Relaxed structures from a DFT study of OH adsorbed on GaN(0001), with OH on three in four of the top Ga atoms and H2O on the rest

They can include metastable forms and reference structures, such as a clean host or a free molecule. Learned potentials proposed many of the starting structures, and made any amorphous part.

A slab (Ga48H25N48O13, net moment 1 μB), relaxed in r2SCAN+rVV10 with the first 57 atoms held:
134
Lattice="11.0056 0 0 -5.5028 9.5311 0 0 0 29" pbc="T T F"
H 1.828 0.011 5
H -0.904 1.588 5.001
H 1.827 3.166 5.001
H 7.331 3.188 5
H 4.599 4.765 5.001
H 7.33 6.343 5
H 1.828 6.365 5.001
H -0.904 7.942 5.001
H 1.827 9.52 5.001
N 7.339 0.003 6.021
N 4.586 1.588 5.954
N 10.085 1.588 6.021
N 1.836 3.18 6.021
N 7.339 3.174 6.02
N -0.917 4.766 5.954
N 4.582 4.765 6.021
N -3.667 6.357 6.02
N 1.836 6.351 6.021
N -0.921 7.942 6.021
N 4.586 7.942 5.954
N -3.667 9.528 6.02
Ga 3.708 0.068 6.604
Ga 0.917 1.588 6.64
Ga 6.341 1.589 6.604
Ga 3.708 3.109 6.604
Ga -1.795 3.245 6.604
Ga 0.839 4.766 6.604
Ga 6.42 4.765 6.64
Ga -1.795 6.286 6.604
Ga 3.708 6.422 6.604
Ga 0.917 7.942 6.64
Ga 6.342 7.943 6.604
Ga 3.708 9.463 6.603
N 3.668 0 8.56
N 9.171 0 8.56
N 0.917 1.589 8.56
N 6.42 1.589 8.56
N -1.834 3.177 8.56
N 3.668 3.177 8.56
N 0.917 4.766 8.56
N 6.42 4.766 8.56
N -1.834 6.354 8.56
N 3.668 6.354 8.56
N -4.586 7.943 8.56
N 0.917 7.943 8.56
Ga 1.834 0 9.198
Ga 7.337 0 9.198
Ga -0.917 1.589 9.198
Ga 4.586 1.589 9.198
Ga 1.834 3.177 9.198
Ga 7.337 3.177 9.198
Ga -0.917 4.766 9.198
Ga 4.586 4.766 9.198
Ga -3.668 6.354 9.198
Ga 1.834 6.354 9.198
Ga -0.917 7.943 9.198
Ga 4.586 7.943 9.198
N 1.818 0.003 11.134
N 4.574 1.593 11.136
N 10.081 1.598 11.144
N 1.842 3.164 11.15
N 7.322 3.169 11.133
N -0.92 4.762 11.137
N 4.586 4.769 11.131
N -3.656 6.352 11.121
N -0.902 7.956 11.136
N 1.848 9.526 11.139
N 1.834 6.355 11.156
N 4.582 7.938 11.151
Ga 3.654 0.004 11.779
Ga 9.181 0.007 11.816
Ga 0.9 1.584 11.819
Ga 6.408 1.569 11.789
Ga 3.684 3.189 11.814
Ga 9.147 3.183 11.803
Ga 0.914 4.75 11.782
Ga 6.419 4.77 11.779
Ga 3.676 6.34 11.823
Ga -1.822 6.366 11.772
Ga 6.426 7.93 11.778
Ga 0.928 7.958 11.822
N 6.369 1.52 13.701
N 9.115 3.218 13.733
N 0.91 4.725 13.723
N 6.443 4.797 13.671
N -1.799 6.384 13.7
N -4.56 7.902 13.707
N -1.877 9.523 13.703
N 9.218 0.005 13.765
N 0.876 1.579 13.753
N 3.701 3.191 13.763
N 3.687 6.312 13.773
N 0.943 7.969 13.768
Ga -0.932 4.785 14.338
Ga 1.822 6.323 14.331
Ga 4.625 7.919 14.336
Ga 4.557 1.551 14.375
Ga 1.862 3.154 14.366
Ga -3.618 6.329 14.368
Ga -0.916 7.971 14.372
Ga -3.694 9.521 14.394
Ga 7.409 0.048 14.497
Ga 10.017 1.656 14.492
Ga 7.255 3.086 14.488
Ga 4.701 4.671 14.571
O 8.118 1.68 15.655
O 6.009 3.63 15.842
O 4.431 1.535 16.212
O 1.954 3.069 16.207
O -0.915 4.8 16.197
O -3.434 6.076 16.181
O 1.662 6.217 16.197
O 4.639 7.939 16.205
O -1.083 8.226 16.181
O -3.942 9.392 16.201
O -0.393 2.187 16.297
O 2.123 8.746 16.322
H 0.621 2.355 16.395
H 5.602 2.919 16.38
O 4.124 5.345 16.387
H 0.892 5.674 16.447
H 1.731 7.831 16.436
H 4.419 0.62 16.541
H 2.715 2.515 16.466
H -0.754 3.105 16.461
H -1.764 5.216 16.457
H 6.951 5.396 16.484
H 3.133 5.464 16.464
H 4.451 6.286 16.492
H 5.467 8.391 16.483
H 3.102 8.592 16.472
H 8.07 1.629 16.615
H -3.21 8.884 16.581
H -1.036 7.419 16.705

A slab (Ga48H25N48O13, net moment 1 μB), relaxed in r2SCAN+rVV10 with the first 57 atoms held:
134
Lattice="11.0056 0 0 -5.5028 9.5311 0 0 0 29" pbc="T T F"
H 1.828 0.011 5
H -0.904 1.588 5.001
H 1.827 3.166 5.001
H 7.331 3.188 5
H 4.599 4.765 5.001
H 7.33 6.343 5
H 1.828 6.365 5.001
H -0.904 7.942 5.001
H 1.827 9.52 5.001
N 7.339 0.003 6.021
N 4.586 1.588 5.954
N 10.085 1.588 6.021
N 1.836 3.18 6.021
N 7.339 3.174 6.02
N -0.917 4.766 5.954
N 4.582 4.765 6.021
N -3.667 6.357 6.02
N 1.836 6.351 6.021
N -0.921 7.942 6.021
N 4.586 7.942 5.954
N -3.667 9.528 6.02
Ga 3.708 0.068 6.604
Ga 0.917 1.588 6.64
Ga 6.341 1.589 6.604
Ga 3.708 3.109 6.604
Ga -1.795 3.245 6.604
Ga 0.839 4.766 6.604
Ga 6.42 4.765 6.64
Ga -1.795 6.286 6.604
Ga 3.708 6.422 6.604
Ga 0.917 7.942 6.64
Ga 6.342 7.943 6.604
Ga 3.708 9.463 6.603
N 3.668 0 8.56
N 9.171 0 8.56
N 0.917 1.589 8.56
N 6.42 1.589 8.56
N -1.834 3.177 8.56
N 3.668 3.177 8.56
N 0.917 4.766 8.56
N 6.42 4.766 8.56
N -1.834 6.354 8.56
N 3.668 6.354 8.56
N -4.586 7.943 8.56
N 0.917 7.943 8.56
Ga 1.834 0 9.198
Ga 7.337 0 9.198
Ga -0.917 1.589 9.198
Ga 4.586 1.589 9.198
Ga 1.834 3.177 9.198
Ga 7.337 3.177 9.198
Ga -0.917 4.766 9.198
Ga 4.586 4.766 9.198
Ga -3.668 6.354 9.198
Ga 1.834 6.354 9.198
Ga -0.917 7.943 9.198
Ga 4.586 7.943 9.198
N 1.841 0 11.139
N 4.58 1.592 11.14
N 10.091 1.582 11.144
N 7.342 3.176 11.12
N -0.916 4.77 11.127
N 4.581 4.757 11.149
N 7.332 6.345 11.126
N 1.831 6.362 11.14
N -0.908 7.947 11.144
N 4.576 7.962 11.146
N 1.826 9.523 11.139
N 1.841 3.166 11.156
Ga 3.678 0.004 11.812
Ga 9.144 0.016 11.836
Ga 0.915 1.575 11.81
Ga 6.418 1.589 11.788
Ga -1.83 3.18 11.777
Ga 3.676 3.16 11.839
Ga 0.915 4.767 11.779
Ga 6.425 4.751 11.778
Ga -1.836 6.357 11.777
Ga 3.669 6.363 11.778
Ga 0.919 7.946 11.836
Ga 6.421 7.938 11.77
N 6.425 1.614 13.677
N -1.823 3.191 13.693
N 6.428 4.738 13.708
N 0.904 4.764 13.706
N -1.854 6.347 13.698
N 3.681 6.37 13.714
N 6.428 7.917 13.693
N -1.831 9.519 13.742
N 9.115 0.028 13.786
N 0.918 1.556 13.756
N 3.683 3.16 13.818
N 0.914 7.915 13.781
Ga 4.604 4.778 14.309
Ga -0.928 1.611 14.412
Ga 7.361 3.148 14.366
Ga 1.8 3.18 14.376
Ga -0.933 4.774 14.371
Ga 1.846 6.322 14.381
Ga 7.339 6.336 14.363
Ga -0.938 7.919 14.405
Ga 4.605 7.966 14.351
Ga -3.665 9.493 14.375
Ga 4.606 1.498 14.577
Ga 1.728 9.519 14.593
O 5.792 0.552 15.806
O -0.789 1.884 16.212
O 7.527 2.946 16.177
O 1.633 3.341 16.213
O -1.134 5.048 16.17
O 4.814 5.043 16.212
O 2.117 6.182 16.2
O 7.098 6.154 16.189
O -1.141 7.861 16.226
O 4.77 7.997 16.184
O -3.643 9.331 16.218
O 3.602 1.748 16.335
O 2.45 8.813 16.341
H 2.913 2.483 16.44
H 5.742 5.515 16.356
H 3.462 8.623 16.425
H -0.086 9.45 16.444
H 3.028 0.937 16.486
H 9.332 2.135 16.533
H 6.859 2.34 16.527
H 0.857 2.809 16.489
H 1.662 5.397 16.545
H -3.189 5.599 16.536
H 4.095 5.632 16.525
H -1.081 6.94 16.534
H 5.586 8.453 16.462
H -3.09 8.565 16.458
H 2.062 7.935 16.567
H -0.954 4.249 16.679

A slab (Ga48H25N48O13, net moment 1 μB), relaxed in r2SCAN+rVV10 with the first 57 atoms held:
134
Lattice="11.0056 0 0 -5.5028 9.5311 0 0 0 29" pbc="T T F"
H 1.828 0.011 5
H -0.904 1.588 5.001
H 1.827 3.166 5.001
H 7.331 3.188 5
H 4.599 4.765 5.001
H 7.33 6.343 5
H 1.828 6.365 5.001
H -0.904 7.942 5.001
H 1.827 9.52 5.001
N 7.339 0.003 6.021
N 4.586 1.588 5.954
N 10.085 1.588 6.021
N 1.836 3.18 6.021
N 7.339 3.174 6.02
N -0.917 4.766 5.954
N 4.582 4.765 6.021
N -3.667 6.357 6.02
N 1.836 6.351 6.021
N -0.921 7.942 6.021
N 4.586 7.942 5.954
N -3.667 9.528 6.02
Ga 3.708 0.068 6.604
Ga 0.917 1.588 6.64
Ga 6.341 1.589 6.604
Ga 3.708 3.109 6.604
Ga -1.795 3.245 6.604
Ga 0.839 4.766 6.604
Ga 6.42 4.765 6.64
Ga -1.795 6.286 6.604
Ga 3.708 6.422 6.604
Ga 0.917 7.942 6.64
Ga 6.342 7.943 6.604
Ga 3.708 9.463 6.603
N 3.668 0 8.56
N 9.171 0 8.56
N 0.917 1.589 8.56
N 6.42 1.589 8.56
N -1.834 3.177 8.56
N 3.668 3.177 8.56
N 0.917 4.766 8.56
N 6.42 4.766 8.56
N -1.834 6.354 8.56
N 3.668 6.354 8.56
N -4.586 7.943 8.56
N 0.917 7.943 8.56
Ga 1.834 0 9.198
Ga 7.337 0 9.198
Ga -0.917 1.589 9.198
Ga 4.586 1.589 9.198
Ga 1.834 3.177 9.198
Ga 7.337 3.177 9.198
Ga -0.917 4.766 9.198
Ga 4.586 4.766 9.198
Ga -3.668 6.354 9.198
Ga 1.834 6.354 9.198
Ga -0.917 7.943 9.198
Ga 4.586 7.943 9.198
N 7.328 0.001 11.141
N -0.917 1.6 11.132
N 1.834 3.17 11.136
N 7.329 3.167 11.143
N -0.922 4.769 11.138
N 4.591 4.761 11.141
N 1.839 6.35 11.145
N 7.338 6.34 11.129
N -0.913 7.948 11.139
N 4.58 7.939 11.14
N -3.66 9.526 11.128
N 4.592 1.597 11.153
Ga 3.677 0.013 11.815
Ga 9.168 0.013 11.769
Ga 0.919 1.574 11.775
Ga 6.417 1.587 11.849
Ga 3.669 3.181 11.814
Ga 9.157 3.188 11.81
Ga 0.911 4.758 11.782
Ga 6.423 4.755 11.814
Ga 3.678 6.339 11.81
Ga -1.836 6.361 11.791
Ga -4.579 7.935 11.762
Ga 0.919 7.94 11.797
N 3.675 0.02 13.74
N 9.184 0.024 13.697
N 0.922 1.555 13.698
N 3.629 3.203 13.747
N 9.155 3.199 13.732
N 0.906 4.751 13.721
N 6.441 4.764 13.73
N -1.839 6.371 13.724
N 0.924 7.924 13.733
N 6.423 7.93 13.684
N 6.432 1.557 13.797
N 3.693 6.337 13.76
Ga 1.806 3.156 14.309
Ga 4.598 7.957 14.276
Ga -0.909 1.619 14.358
Ga -0.928 4.78 14.396
Ga 1.837 6.335 14.364
Ga 7.334 6.357 14.363
Ga -0.923 7.961 14.39
Ga -3.66 9.516 14.388
Ga 1.858 9.503 14.391
Ga 4.65 4.699 14.526
Ga 4.592 1.668 14.563
Ga 7.299 3.182 14.573
O 5.496 3.234 15.644
O -0.615 1.775 16.164
O 1.773 2.846 16.213
O -0.68 5.092 16.19
O 1.932 6.243 16.204
O 7.041 6.409 16.181
O -0.959 8.107 16.207
O 4.608 8.268 16.185
O -4.05 9.28 16.187
O 2.205 9.372 16.195
O 3.855 1.371 16.26
O 8.112 3.345 16.268
H 2.531 2.172 16.399
H 0.872 2.412 16.396
O 4.273 5.381 16.38
H 3.766 8.785 16.392
H 5.472 8.81 16.352
H 3.821 0.436 16.517
H 9.614 2.25 16.516
H 1.177 5.729 16.542
H 3.322 5.785 16.461
H -3.621 8.46 16.486
H 5.215 3.13 16.559
H 7.503 5.673 16.603
H 4.949 6.04 16.623
H -0.937 7.219 16.592
H 1.547 8.82 16.637
H -1.302 4.53 16.672
H 7.473 3.097 16.942

A slab (Ga48H25N48O13, net moment 1 μB), relaxed in r2SCAN+rVV10 with the first 57 atoms held:
134
Lattice="11.0056 0 0 -5.5028 9.5311 0 0 0 29" pbc="T T F"
H 1.828 0.011 5
H -0.904 1.588 5.001
H 1.827 3.166 5.001
H 7.331 3.188 5
H 4.599 4.765 5.001
H 7.33 6.343 5
H 1.828 6.365 5.001
H -0.904 7.942 5.001
H 1.827 9.52 5.001
N 7.339 0.003 6.021
N 4.586 1.588 5.954
N 10.085 1.588 6.021
N 1.836 3.18 6.021
N 7.339 3.174 6.02
N -0.917 4.766 5.954
N 4.582 4.765 6.021
N -3.667 6.357 6.02
N 1.836 6.351 6.021
N -0.921 7.942 6.021
N 4.586 7.942 5.954
N -3.667 9.528 6.02
Ga 3.708 0.068 6.604
Ga 0.917 1.588 6.64
Ga 6.341 1.589 6.604
Ga 3.708 3.109 6.604
Ga -1.795 3.245 6.604
Ga 0.839 4.766 6.604
Ga 6.42 4.765 6.64
Ga -1.795 6.286 6.604
Ga 3.708 6.422 6.604
Ga 0.917 7.942 6.64
Ga 6.342 7.943 6.604
Ga 3.708 9.463 6.603
N 3.668 0 8.56
N 9.171 0 8.56
N 0.917 1.589 8.56
N 6.42 1.589 8.56
N -1.834 3.177 8.56
N 3.668 3.177 8.56
N 0.917 4.766 8.56
N 6.42 4.766 8.56
N -1.834 6.354 8.56
N 3.668 6.354 8.56
N -4.586 7.943 8.56
N 0.917 7.943 8.56
Ga 1.834 0 9.198
Ga 7.337 0 9.198
Ga -0.917 1.589 9.198
Ga 4.586 1.589 9.198
Ga 1.834 3.177 9.198
Ga 7.337 3.177 9.198
Ga -0.917 4.766 9.198
Ga 4.586 4.766 9.198
Ga -3.668 6.354 9.198
Ga 1.834 6.354 9.198
Ga -0.917 7.943 9.198
Ga 4.586 7.943 9.198
N -0.918 1.59 11.136
N 4.591 1.587 11.147
N 1.838 3.169 11.145
N 7.336 3.169 11.132
N -0.915 4.767 11.133
N 4.581 4.76 11.138
N 7.336 6.344 11.124
N 1.828 6.364 11.142
N 4.582 7.955 11.138
N -3.658 9.529 11.134
N 1.82 9.528 11.147
N -0.907 7.948 11.155
Ga 3.676 0.009 11.825
Ga 9.149 0.014 11.806
Ga 0.914 1.573 11.785
Ga 6.418 1.587 11.834
Ga -1.836 3.182 11.786
Ga 3.678 3.161 11.816
Ga 0.917 4.767 11.781
Ga 6.422 4.755 11.774
Ga -1.836 6.354 11.783
Ga 3.667 6.36 11.768
Ga -4.578 7.937 11.766
Ga 0.923 7.949 11.852
N 9.144 0.019 13.734
N 0.916 1.562 13.716
N -1.831 3.189 13.714
N 0.917 4.758 13.717
N 6.415 4.752 13.695
N -1.857 6.334 13.706
N 3.681 6.368 13.704
N 6.43 7.921 13.69
N 6.434 1.613 13.755
N 3.679 3.161 13.765
N 0.923 7.919 13.806
N -1.841 9.529 13.762
Ga 1.824 3.165 14.307
Ga 4.595 4.761 14.301
Ga 4.598 7.966 14.277
Ga 10.079 1.598 14.378
Ga 7.353 3.182 14.385
Ga -0.922 4.767 14.381
Ga 1.855 6.329 14.395
Ga 7.329 6.341 14.379
Ga -0.947 7.919 14.406
Ga -3.67 9.515 14.388
Ga 7.255 0.009 14.643
Ga 4.635 1.49 14.619
O 5.715 0.311 15.857
O -0.634 1.892 16.166
O 1.727 3.061 16.209
O 7.459 3.292 16.209
O -0.879 5.011 16.191
O 4.66 5.107 16.194
O 2.218 6.143 16.187
O 7.001 6.189 16.191
O -1.289 7.795 16.215
O 4.805 8.12 16.174
O -3.866 9.321 16.208
O 3.961 2.149 16.274
H -0.223 9.094 16.328
O 2.751 9.479 16.27
H 2.676 2.586 16.414
H 3.811 5.586 16.429
H 5.505 5.662 16.36
H 5.688 8.591 16.359
H 3.979 8.709 16.418
H 0.943 2.499 16.452
H 7.465 5.393 16.506
H -1.248 6.869 16.513
H -3.178 8.705 16.517
H 6.668 2.95 16.641
H -1.029 4.169 16.64
H 1.512 5.657 16.635
H 9.596 1.618 16.673
H 4.242 1.543 16.965
H 2.112 9.445 16.988

A slab (Ga48H25N48O13, net moment 1 μB), relaxed in r2SCAN+rVV10 with the first 57 atoms held:
134
Lattice="11.0056 0 0 -5.5028 9.5311 0 0 0 29" pbc="T T F"
H 1.828 0.011 5
H -0.904 1.588 5.001
H 1.827 3.166 5.001
H 7.331 3.188 5
H 4.599 4.765 5.001
H 7.33 6.343 5
H 1.828 6.365 5.001
H -0.904 7.942 5.001
H 1.827 9.52 5.001
N 7.339 0.003 6.021
N 4.586 1.588 5.954
N 10.085 1.588 6.021
N 1.836 3.18 6.021
N 7.339 3.174 6.02
N -0.917 4.766 5.954
N 4.582 4.765 6.021
N -3.667 6.357 6.02
N 1.836 6.351 6.021
N -0.921 7.942 6.021
N 4.586 7.942 5.954
N -3.667 9.528 6.02
Ga 3.708 0.068 6.604
Ga 0.917 1.588 6.64
Ga 6.341 1.589 6.604
Ga 3.708 3.109 6.604
Ga -1.795 3.245 6.604
Ga 0.839 4.766 6.604
Ga 6.42 4.765 6.64
Ga -1.795 6.286 6.604
Ga 3.708 6.422 6.604
Ga 0.917 7.942 6.64
Ga 6.342 7.943 6.604
Ga 3.708 9.463 6.603
N 3.668 0 8.56
N 9.171 0 8.56
N 0.917 1.589 8.56
N 6.42 1.589 8.56
N -1.834 3.177 8.56
N 3.668 3.177 8.56
N 0.917 4.766 8.56
N 6.42 4.766 8.56
N -1.834 6.354 8.56
N 3.668 6.354 8.56
N -4.586 7.943 8.56
N 0.917 7.943 8.56
Ga 1.834 0 9.198
Ga 7.337 0 9.198
Ga -0.917 1.589 9.198
Ga 4.586 1.589 9.198
Ga 1.834 3.177 9.198
Ga 7.337 3.177 9.198
Ga -0.917 4.766 9.198
Ga 4.586 4.766 9.198
Ga -3.668 6.354 9.198
Ga 1.834 6.354 9.198
Ga -0.917 7.943 9.198
Ga 4.586 7.943 9.198
N 7.329 0.006 11.146
N -0.912 1.597 11.127
N 1.837 3.172 11.137
N -0.916 4.771 11.134
N 4.592 4.771 11.149
N 7.336 6.337 11.14
N 1.83 6.355 11.138
N -0.913 7.944 11.134
N 4.581 7.948 11.137
N -3.67 9.522 11.129
N 4.591 1.588 11.15
N 7.324 3.175 11.153
Ga 9.169 0.016 11.777
Ga 0.921 1.577 11.78
Ga 6.416 1.587 11.839
Ga -1.837 3.184 11.782
Ga 3.674 3.178 11.793
Ga 0.916 4.762 11.788
Ga 6.419 4.761 11.835
Ga -1.833 6.358 11.792
Ga 3.662 6.361 11.791
Ga 0.917 7.943 11.803
Ga 6.421 7.929 11.777
Ga -1.838 9.528 11.792
N 9.181 0.036 13.705
N 0.933 1.569 13.703
N -1.831 3.191 13.697
N 3.671 3.186 13.73
N 0.922 4.75 13.727
N -1.831 6.361 13.72
N 3.658 6.386 13.729
N 0.918 7.939 13.731
N 6.418 7.914 13.703
N -1.85 9.519 13.718
N 6.412 1.582 13.814
N 6.412 4.759 13.796
Ga 1.837 3.165 14.32
Ga 4.592 7.966 14.303
Ga -0.896 1.621 14.367
Ga 4.551 1.584 14.416
Ga 7.37 3.179 14.45
Ga -0.915 4.764 14.387
Ga 4.564 4.79 14.408
Ga -3.653 6.348 14.427
Ga 1.826 6.352 14.409
Ga -0.914 7.941 14.399
Ga -3.677 9.511 14.393
Ga 1.856 9.511 14.414
O 4.142 1.608 16.203
O -0.649 1.784 16.17
O 1.855 2.857 16.221
O 7.854 3.231 16.197
O -0.722 4.928 16.191
O 4.396 4.859 16.214
O 1.972 6.186 16.214
O -3.423 6.649 16.208
O -0.793 8.193 16.201
O 4.587 8.253 16.203
O 2.21 9.275 16.197
O -3.997 9.375 16.194
H 2.683 2.294 16.418
H 3.556 5.313 16.442
H 3.697 8.711 16.405
H 5.374 8.846 16.405
H 1.014 2.378 16.462
H -3.638 8.509 16.474
H 4.216 0.707 16.561
H 9.559 2.186 16.555
H -1.523 4.573 16.609
H 1.171 5.776 16.576
H 1.532 8.731 16.622
H -1.273 7.49 16.66
H 7.155 6.042 16.846
H 7.211 3.544 16.86
H 5.485 4.815 17.335
O 6.346 4.799 17.853
H 6.124 4.789 18.786

A slab (Ga48H25N48O13, net moment 1 μB), relaxed in r2SCAN+rVV10 with the first 57 atoms held:
134
Lattice="11.0056 0 0 -5.5028 9.5311 0 0 0 29" pbc="T T F"
H 1.828 0.011 5
H -0.904 1.588 5.001
H 1.827 3.166 5.001
H 7.331 3.188 5
H 4.599 4.765 5.001
H 7.33 6.343 5
H 1.828 6.365 5.001
H -0.904 7.942 5.001
H 1.827 9.52 5.001
N 7.339 0.003 6.021
N 4.586 1.588 5.954
N 10.085 1.588 6.021
N 1.836 3.18 6.021
N 7.339 3.174 6.02
N -0.917 4.766 5.954
N 4.582 4.765 6.021
N -3.667 6.357 6.02
N 1.836 6.351 6.021
N -0.921 7.942 6.021
N 4.586 7.942 5.954
N -3.667 9.528 6.02
Ga 3.708 0.068 6.604
Ga 0.917 1.588 6.64
Ga 6.341 1.589 6.604
Ga 3.708 3.109 6.604
Ga -1.795 3.245 6.604
Ga 0.839 4.766 6.604
Ga 6.42 4.765 6.64
Ga -1.795 6.286 6.604
Ga 3.708 6.422 6.604
Ga 0.917 7.942 6.64
Ga 6.342 7.943 6.604
Ga 3.708 9.463 6.603
N 3.668 0 8.56
N 9.171 0 8.56
N 0.917 1.589 8.56
N 6.42 1.589 8.56
N -1.834 3.177 8.56
N 3.668 3.177 8.56
N 0.917 4.766 8.56
N 6.42 4.766 8.56
N -1.834 6.354 8.56
N 3.668 6.354 8.56
N -4.586 7.943 8.56
N 0.917 7.943 8.56
Ga 1.834 0 9.198
Ga 7.337 0 9.198
Ga -0.917 1.589 9.198
Ga 4.586 1.589 9.198
Ga 1.834 3.177 9.198
Ga 7.337 3.177 9.198
Ga -0.917 4.766 9.198
Ga 4.586 4.766 9.198
Ga -3.668 6.354 9.198
Ga 1.834 6.354 9.198
Ga -0.917 7.943 9.198
Ga 4.586 7.943 9.198
N -0.906 1.599 11.135
N 1.83 3.171 11.142
N 7.335 3.166 11.143
N -0.92 4.77 11.138
N 4.591 4.769 11.142
N 1.834 6.347 11.134
N 7.331 6.347 11.139
N -0.914 7.946 11.144
N 4.586 7.956 11.134
N -3.66 9.53 11.149
N 1.824 9.528 11.139
N 4.582 1.591 11.153
Ga 3.678 0 11.809
Ga 9.165 0.021 11.765
Ga 0.921 1.583 11.804
Ga 6.414 1.582 11.81
Ga -1.833 3.182 11.791
Ga 3.662 3.183 11.788
Ga 0.911 4.76 11.793
Ga 6.428 4.752 11.791
Ga -1.838 6.356 11.784
Ga 3.668 6.367 11.762
Ga -4.586 7.941 11.776
Ga 0.922 7.93 11.791
N 9.162 0.036 13.693
N -1.834 3.185 13.724
N 3.661 3.211 13.736
N 6.431 4.738 13.737
N 0.905 4.755 13.731
N -1.854 6.36 13.72
N 3.682 6.388 13.703
N 0.93 7.905 13.725
N 6.41 7.934 13.727
N 0.932 1.566 13.751
N 6.409 1.563 13.766
N -1.813 9.529 13.776
Ga 4.599 4.791 14.285
Ga 4.575 7.989 14.285
Ga -0.912 1.61 14.378
Ga 4.578 1.621 14.4
Ga 7.355 3.146 14.415
Ga 1.821 3.174 14.396
Ga -0.935 4.769 14.374
Ga 1.848 6.32 14.378
Ga 7.331 6.339 14.363
Ga -0.9 7.914 14.367
Ga -3.653 9.513 14.365
Ga 1.835 9.502 14.359
O -0.819 1.611 16.207
O 4.485 1.815 16.236
O 1.942 3.146 16.222
O 7.531 3.08 16.227
O -1.016 5.061 16.185
O 4.596 5.105 16.199
O 2.234 6.083 16.18
O 7.047 6.444 16.195
O -0.733 7.791 16.208
O 4.375 8.262 16.21
O 2.063 9.194 16.178
O -3.813 9.255 16.225
H 3.363 8.582 16.321
H 3.777 2.465 16.421
H 3.696 5.585 16.373
H 5.38 5.659 16.445
H -3.808 8.291 16.431
H 1.703 5.358 16.544
H -0.781 6.847 16.466
H 1.346 8.648 16.533
H 4.876 9.067 16.473
H 9.321 1.883 16.554
H 1.248 2.584 16.599
H 6.75 2.686 16.638
H -1.054 4.252 16.707
H -3.333 5.861 16.652
H 3.776 0.694 17.058
H -1.603 8.657 17.053
O -2.117 9.412 17.541

A slab (Ga48H24N48O12), relaxed in r2SCAN+rVV10 with the first 57 atoms held:
132
Lattice="11.0056 0 0 -5.5028 9.5311 0 0 0 29" pbc="T T F"
H 1.828 0.011 5
H -0.904 1.588 5.001
H 1.827 3.166 5.001
H 7.331 3.188 5
H 4.599 4.765 5.001
H 7.33 6.343 5
H 1.828 6.365 5.001
H -0.904 7.942 5.001
H 1.827 9.52 5.001
N 7.339 0.003 6.021
N 4.586 1.588 5.954
N 10.085 1.588 6.021
N 1.836 3.18 6.021
N 7.339 3.174 6.02
N -0.917 4.766 5.954
N 4.582 4.765 6.021
N -3.667 6.357 6.02
N 1.836 6.351 6.021
N -0.921 7.942 6.021
N 4.586 7.942 5.954
N -3.667 9.528 6.02
Ga 3.708 0.068 6.604
Ga 0.917 1.588 6.64
Ga 6.341 1.589 6.604
Ga 3.708 3.109 6.604
Ga -1.795 3.245 6.604
Ga 0.839 4.766 6.604
Ga 6.42 4.765 6.64
Ga -1.795 6.286 6.604
Ga 3.708 6.422 6.604
Ga 0.917 7.942 6.64
Ga 6.342 7.943 6.604
Ga 3.708 9.463 6.603
N 3.668 0 8.56
N 9.171 0 8.56
N 0.917 1.589 8.56
N 6.42 1.589 8.56
N -1.834 3.177 8.56
N 3.668 3.177 8.56
N 0.917 4.766 8.56
N 6.42 4.766 8.56
N -1.834 6.354 8.56
N 3.668 6.354 8.56
N -4.586 7.943 8.56
N 0.917 7.943 8.56
Ga 1.834 0 9.198
Ga 7.337 0 9.198
Ga -0.917 1.589 9.198
Ga 4.586 1.589 9.198
Ga 1.834 3.177 9.198
Ga 7.337 3.177 9.198
Ga -0.917 4.766 9.198
Ga 4.586 4.766 9.198
Ga -3.668 6.354 9.198
Ga 1.834 6.354 9.198
Ga -0.917 7.943 9.198
Ga 4.586 7.943 9.198
N 7.332 0 11.145
N -0.911 1.603 11.134
N 1.837 3.17 11.145
N 7.335 3.168 11.144
N -0.919 4.776 11.143
N 4.591 4.77 11.143
N 1.833 6.345 11.134
N 7.338 6.346 11.142
N -0.915 7.942 11.14
N 4.584 7.956 11.133
N -3.668 9.523 11.137
N 4.583 1.59 11.153
Ga 9.176 0.02 11.775
Ga 0.919 1.574 11.788
Ga 6.413 1.586 11.805
Ga -1.833 3.189 11.794
Ga 3.671 3.182 11.786
Ga 0.911 4.758 11.786
Ga 6.429 4.757 11.791
Ga -1.836 6.361 11.806
Ga 3.669 6.371 11.769
Ga 0.918 7.93 11.78
Ga 6.416 7.935 11.787
Ga -1.837 9.525 11.798
N 9.177 0.046 13.714
N 0.929 1.565 13.722
N -1.836 3.204 13.725
N 0.914 4.743 13.735
N 6.427 4.74 13.734
N 3.678 6.386 13.702
N 0.936 7.912 13.713
N 6.404 7.922 13.72
N -1.837 9.519 13.738
N 6.403 1.569 13.778
N 3.674 3.202 13.756
N -1.84 6.373 13.758
Ga 1.826 3.157 14.308
Ga 4.598 4.803 14.288
Ga 1.848 9.508 14.293
Ga -0.901 1.627 14.38
Ga 4.557 1.578 14.389
Ga 7.355 3.161 14.404
Ga -0.926 4.779 14.405
Ga 1.852 6.325 14.365
Ga 7.326 6.35 14.379
Ga -0.898 7.947 14.39
Ga 4.583 7.977 14.362
Ga -3.678 9.498 14.398
O 4.277 1.695 16.216
O -0.714 1.874 16.188
O 1.947 2.839 16.228
O 7.574 3.121 16.22
O -0.822 5.098 16.211
O 4.628 5.102 16.212
O 2.153 6.102 16.169
O 7.037 6.349 16.21
O -0.59 8.133 16.204
O 4.309 8.128 16.19
O 1.968 9.201 16.204
O -3.85 9.449 16.212
H 2.823 2.323 16.388
H 3.774 5.578 16.441
H 5.431 5.667 16.419
H 2.864 8.709 16.37
H 1.179 2.291 16.512
H -3.676 8.555 16.54
H 1.187 8.648 16.46
H 4.971 8.742 16.549
H 4.251 0.805 16.601
H 9.431 2.136 16.553
H 1.392 5.664 16.576
H 7.628 5.706 16.627
H 6.795 2.796 16.686
H -0.919 4.282 16.714
H -0.77 7.293 16.651
